Relaxed crystal structures

BrCl (Cmcm), relaxed in optB86b-vdW:
{"group": "Cmcm", "cell": {"a": 6.459, "b": 4.51, "c": 7.795}, "sites": [["Br", "4a", 0, 0, 0], ["Cl", "4c", 0, 0.3175, 0.25]]}

NBrCl4 (R3m), relaxed in optB86b-vdW:
{"group": "R3m", "cell": {"a": 7.693, "c": 8.788}, "sites": [["N", "3a", 0, 0, 0], ["Br", "3a", 0, 0, 0.2528], ["Cl", "3a", 0, 0, 0.5211], ["Cl", "9b", 0.8733, 0.1267, 0.9337]]}

POBrCl4 (Cm), relaxed in optB86b-vdW:
{"group": "Cm", "cell": {"a": 9.662, "b": 9.38, "c": 5.116, "beta": 118.92}, "sites": [["P", "2a", 0, 0, 0], ["O", "2a", 0.1423, 0, 0.2958], ["Cl", "2a", 0.7958, 0, 1.0187], ["Cl", "4b", 0.9808, 0.1703, 0.7482], ["Br", "2a", 0.3489, 0, 0.8559], ["Cl", "2a", 0.531, 0, 0.3263]]}

SeOBrCl3 (P1), relaxed in optB86b-vdW:
{"group": "P1", "cell": {"a": 6.309, "b": 6.673, "c": 3.829, "alpha": 95.88, "beta": 89.14, "gamma": 95.02}, "sites": [["Se", "1a", 0, 0, 0], ["O", "1a", 0.1466, 0.1159, 0.7032], ["Cl", "1a", 0.7185, 0.1867, 1.0689], ["Cl", "1a", 0.8469, 0.7305, 0.6685], ["Br", "1a", 0.2706, 0.4518, -0.0287], ["Cl", "1a", 0.3693, 0.7645, 0.197]]}

OH2Br2Cl2 (Cm), relaxed in optB86b-vdW:
{"group": "Cm", "cell": {"a": 5.778, "b": 5.611, "c": 9.506, "beta": 106.97}, "sites": [["O", "2a", 0, 0, 0], ["H", "4b", 0.0029, 0.1413, 0.9382], ["Br", "2a", 0.345, 0, 0.1898], ["Br", "2a", 0.5369, 0, 0.6154], ["Cl", "2a", 0.4175, 0, 0.8287], ["Cl", "2a", 0.6845, 0, 0.3883]]}

OH2BrCl3 (Cm), relaxed in optB86b-vdW:
{"group": "Cm", "cell": {"a": 5.608, "b": 5.76, "c": 9.161, "beta": 107.55}, "sites": [["O", "2a", 0, 0, 0], ["H", "4b", -0.0035, 0.1369, 0.9348], ["Br", "2a", 0.3728, 0, 0.1986], ["Cl", "2a", 0.5472, 0, 0.6255], ["Cl", "2a", 0.4058, 0, 0.8189], ["Cl", "2a", 0.7233, 0, 0.4006]]}

OH2BrCl3 (Cm), relaxed in vdW-DF2:
{"group": "Cm", "cell": {"a": 5.892, "b": 5.949, "c": 9.457, "beta": 107.87}, "sites": [["O", "2a", 0, 0, 0], ["H", "4b", 0.994, 0.1315, 0.9367], ["Br", "2a", 0.3781, 0, 0.2022], ["Cl", "2a", 0.5405, 0, 0.6331], ["Cl", "2a", 0.4063, 0, 0.8235], ["Cl", "2a", 0.7201, 0, 0.4013]]}

OH2BrCl3 (Cm), relaxed in r2SCAN:
{"group": "Cm", "cell": {"a": 6.717, "b": 6.269, "c": 8.576, "beta": 109.12}, "sites": [["O", "2a", 0, 0, 0], ["H", "4b", 0.9831, 0.1239, 0.9294], ["Br", "2a", 0.3507, 0, 0.1867], ["Cl", "2a", 0.5497, 0, 0.6571], ["Cl", "2a", 0.46, 0, 0.8661], ["Cl", "2a", 0.6712, 0, 0.3687]]}

(SeOCl2)(BrCl)2 (P1), relaxed in optB86b-vdW:
{"group": "P1", "cell": {"a": 5.957, "b": 10.535, "c": 3.868, "alpha": 89.05, "beta": 95.83, "gamma": 74.96}, "sites": [["Se", "1a", 0, 0, 0], ["O", "1a", 0.1066, 0.0762, 0.7023], ["Cl", "1a", 0.6505, 0.135, 0.0508], ["Cl", "1a", 0.8644, 0.8509, 0.6871], ["Br", "1a", 0.1065, 0.3032, 0.891], ["Cl", "1a", 0.1429, 0.4951, 0.0806], ["Br", "1a", 0.7046, 0.6128, 0.2579], ["Cl", "1a", 0.3531, 0.7187, 0.4065]]}

TeOBrCl3 (P1), relaxed in optB86b-vdW:
{"group": "P1", "cell": {"a": 6.454, "b": 6.623, "c": 3.821, "alpha": 94.96, "beta": 90.59, "gamma": 95.63}, "sites": [["Te", "1a", 0, 0, 0], ["O", "1a", 0.1361, 0.1316, 0.6321], ["Cl", "1a", 0.7132, 0.203, 0.045], ["Cl", "1a", 0.8266, 0.725, 0.6075], ["Br", "1a", 0.2513, 0.4444, 0.8718], ["Cl", "1a", 0.3615, 0.7677, 0.1095]]}

TeOBr2Cl2 (P1), relaxed in optB86b-vdW:
{"group": "P1", "cell": {"a": 6.801, "b": 6.539, "c": 3.839, "alpha": 94.57, "beta": 89.98, "gamma": 93.17}, "sites": [["Te", "1a", 0, 0, 0], ["O", "1a", 0.1188, 0.1318, 0.628], ["Cl", "1a", 0.7198, 0.2072, 0.0622], ["Cl", "1a", 0.8413, 0.7241, 0.6154], ["Br", "1a", 0.2546, 0.4407, 0.8807], ["Br", "1a", 0.383, 0.7723, 0.1268]]}

TeOBr2Cl2 (P1), relaxed in r2SCAN:
{"group": "P1", "cell": {"a": 7.04, "b": 7.38, "c": 4.023, "alpha": 110.83, "beta": 77.98, "gamma": 87.05}, "sites": [["Te", "1a", 0, 0, 0], ["O", "1a", 0.0887, 0.1255, 0.6916], ["Cl", "1a", 0.7223, 0.2245, 0.3633], ["Cl", "1a", 0.8165, 0.7874, 0.6365], ["Br", "1a", 0.2318, 0.3998, 1.0367], ["Br", "1a", 0.3733, 0.6684, 0.3654]]}
